Relaxed crystal structures

CuFeCr4S8 (F-43m), relaxed in PBE:
{"group": "F-43m", "cell": {"a": 9.879}, "sites": [["Cu", "4a", 0, 0, 0], ["Fe", "4c", 0.25, 0.25, 0.25], ["Cr", "16e", 0.6263, 0.6263, 0.6263], ["S", "16e", 0.3824, 0.3824, 0.3824], ["S", "16e", 0.8664, 0.8664, 0.8664]]}

CuFeS2 (I-42d), relaxed in PBE:
{"group": "I-42d", "cell": {"a": 5.262, "c": 10.378}, "sites": [["Cu", "4a", 0, 0, 0], ["Fe", "4b", 0, 0, 0.5], ["S", "8d", 0.2599, 0.25, 0.125]]}

KCuMnS2 (I-4m2), relaxed in PBE:
{"group": "I-4m2", "cell": {"a": 3.923, "c": 13.327}, "sites": [["K", "2a", 0, 0, 0], ["Cu", "2c", 0, 0.5, 0.25], ["Mn", "2d", 0, 0.5, 0.75], ["S", "4e", 0, 0, 0.3523]]}

CsCuMnS2 (I-4m2), relaxed in PBE:
{"group": "I-4m2", "cell": {"a": 4.007, "c": 14.308}, "sites": [["Cs", "2a", 0, 0, 0], ["Cu", "2c", 0, 0.5, 0.25], ["Mn", "2d", 0, 0.5, 0.75], ["S", "4e", 0, 0, 0.342]]}

NaCuMnS2 (P2/m), relaxed in PBE:
{"group": "P2/m", "cell": {"a": 6.749, "b": 3.886, "c": 6.91, "beta": 90.02}, "sites": [["Na", "1a", 0, 0, 0], ["Na", "1e", 0.5, 0.5, 0], ["Mn", "2m", 0.3317, 0, 0.6195], ["Cu", "2n", 0.8377, 0.5, 0.6218], ["S", "2m", 0.3339, 0, 0.2761], ["S", "2n", 0.8334, 0.5, 0.2662]]}

LiCuMnS2 (P-4m2), relaxed in PBE:
{"group": "P-4m2", "cell": {"a": 3.926, "c": 5.828}, "sites": [["Cu", "1a", 0, 0, 0], ["Mn", "1b", 0.5, 0.5, 0], ["Li", "1d", 0, 0, 0.5], ["S", "2g", 0, 0.5, 0.233]]}

Li3CuMn2S4 (P-42m), relaxed in PBE:
{"group": "P-42m", "cell": {"a": 5.599, "c": 5.8}, "sites": [["Cu", "1a", 0, 0, 0], ["Li", "1d", 0.5, 0.5, 0], ["Mn", "2e", 0.5, 0, 0], ["Li", "1c", 0, 0, 0.5], ["Li", "1b", 0.5, 0.5, 0.5], ["S", "4n", 0.2492, 0.2492, 0.2316]]}

Cu2MnSiS4 (Pmn21), relaxed in PBE:
{"group": "Pmn2_1", "cell": {"a": 7.515, "b": 6.421, "c": 6.191}, "sites": [["Cu", "4b", 0.2512, 0.3232, 0], ["Mn", "2a", 0, 0.845, -0.0087], ["Si", "2a", 0, 0.1749, 0.4901], ["S", "2a", 0, 0.8558, 0.3799], ["S", "2a", 0, 0.1869, 0.8398], ["S", "4b", 0.2334, 0.3355, 0.3707]]}

LiCuMnS2 (P2/m), relaxed in PBE:
{"group": "P2/m", "cell": {"a": 6.659, "b": 3.822, "c": 6.364, "beta": 89.89}, "sites": [["Li", "1a", 0, 0, 0], ["Li", "1e", 0.5, 0.5, 0], ["Mn", "2m", 0.3316, 0, 0.6296], ["Cu", "2n", 0.8399, 0.5, 0.6281], ["S", "2m", 0.3338, 0, 0.2556], ["S", "2n", 0.8333, 0.5, 0.2401]]}

Li3CuMn2S4 (I-42m), relaxed in PBE:
{"group": "I-42m", "cell": {"a": 5.601, "c": 11.602}, "sites": [["Cu", "2a", 0, 0, 0], ["Li", "2b", 0, 0, 0.5], ["Mn", "4c", 0, 0.5, 0], ["Li", "4e", 0, 0, 0.2455], ["S", "8i", 0.2495, 0.2495, 0.1157]]}

Na3CuMn2S4 (I-42m), relaxed in PBE:
{"group": "I-42m", "cell": {"a": 5.903, "c": 13.038}, "sites": [["Cu", "2a", 0, 0, 0], ["Na", "2b", 0, 0, 0.5], ["Mn", "4c", 0, 0.5, 0], ["Na", "4e", 0, 0, 0.2508], ["S", "8i", 0.2352, 0.2352, 0.1013]]}
